Relaxed crystal structures

SnSe (Pm-3m), relaxed in HSE06:
{"group": "Pm-3m", "cell": {"a": 3.646}, "sites": [["Sn", "1a", 0, 0, 0], ["Se", "1b", 0.5, 0.5, 0.5]]}

Cs2Cu2SnSe4 (C222), relaxed in HSE06:
{"group": "C222", "cell": {"a": 14.892, "b": 5.735, "c": 6.132}, "sites": [["Sn", "2a", 0, 0, 0], ["Cu", "2d", 0, 0, 0.5], ["Cu", "2c", 0.5, 0, 0.5], ["Cs", "4k", 0.25, 0.25, 0.7477], ["Se", "8l", 0.0977, 0.2473, 0.2525]]}

Cs2Cu2SnSe4 (C222), relaxed in HSE06:
{"group": "C222", "cell": {"a": 14.285, "b": 6.191, "c": 6.171}, "sites": [["Sn", "2a", 0, 0, 0], ["Cu", "2d", 0, 0, 0.5], ["Cu", "2b", 0, 0.5, 0], ["Cs", "4k", 0.25, 0.25, 0.7471], ["Se", "8l", 0.0956, 0.2428, 0.2427]]}

Na2SnSe2 (P-3m1), relaxed in HSE06:
{"group": "P-3m1", "cell": {"a": 4.591, "c": 7.306}, "sites": [["Sn", "1a", 0, 0, 0], ["Se", "2d", "1/3", "2/3", 0.2261], ["Na", "2d", "1/3", "2/3", 0.6386]]}

Tl2Cu2SnSe4 (C222), relaxed in HSE06:
{"group": "C222", "cell": {"a": 13.711, "b": 5.962, "c": 5.905}, "sites": [["Sn", "2a", 0, 0, 0], ["Cu", "2d", 0, 0, 0.5], ["Cu", "2b", 0, 0.5, 0], ["Tl", "4k", 0.25, 0.25, 0.78], ["Se", "8l", 0.1067, 0.2461, 0.2463]]}

Cs2Cu2SnSe4 (Cm), relaxed in HSE06:
{"group": "Cm", "cell": {"a": 15.271, "b": 4.132, "c": 10.094, "beta": 115.49}, "sites": [["Sn", "2a", 0, 0, 0], ["Cu", "2a", 0.4704, 0, 0.3138], ["Cu", "2a", -0.0081, 0, 0.6138], ["Se", "2a", 0.6196, 0, 0.0762], ["Se", "2a", 0.922, 0, 0.1755], ["Se", "2a", 0.5536, 0, 0.5695], ["Se", "2a", 0.8851, 0, 0.7378], ["Cs", "2a", 0.2035, 0, 0.4464], ["Cs", "2a", 0.234, 0, 0.8765]]}

La2SnSe3 (P-4m2), relaxed in HSE06:
{"group": "P-4m2", "cell": {"a": 4.197, "c": 9.202}, "sites": [["La", "2g", 0, 0.5, 0.293], ["Sn", "1a", 0, 0, 0], ["Se", "1b", 0.5, 0.5, 0], ["Se", "2g", 0, 0.5, 0.6289]]}

Ac2SnSe3 (P-4m2), relaxed in HSE06:
{"group": "P-4m2", "cell": {"a": 4.31, "c": 9.507}, "sites": [["Ac", "2g", 0, 0.5, 0.2923], ["Sn", "1a", 0, 0, 0], ["Se", "1b", 0.5, 0.5, 0], ["Se", "2g", 0, 0.5, 0.6275]]}

BaCu4SnSe4 (Amm2), relaxed in HSE06:
{"group": "Amm2", "cell": {"a": 5.658, "b": 5.835, "c": 13.664}, "sites": [["Ba", "2a", 0, 0, 0], ["Sn", "2b", 0.5, 0, 0.6203], ["Se", "2a", 0, 0, 0.6627], ["Se", "2a", 0, 0, 0.3813], ["Se", "2b", 0.5, 0, 0.1462], ["Se", "2b", 0.5, 0, 0.8686], ["Cu", "8f", 0.2548, 0.2272, 0.2738]]}

RaCu4SnSe4 (Amm2), relaxed in HSE06:
{"group": "Amm2", "cell": {"a": 5.722, "b": 5.884, "c": 13.826}, "sites": [["Ra", "2a", 0, 0, 0], ["Sn", "2b", 0.5, 0, 0.6261], ["Se", "2a", 0, 0, 0.6606], ["Se", "2a", 0, 0, 0.3764], ["Se", "2b", 0.5, 0, 0.1457], ["Se", "2b", 0.5, 0, 0.8592], ["Cu", "8f", 0.2503, 0.2247, 0.2701]]}
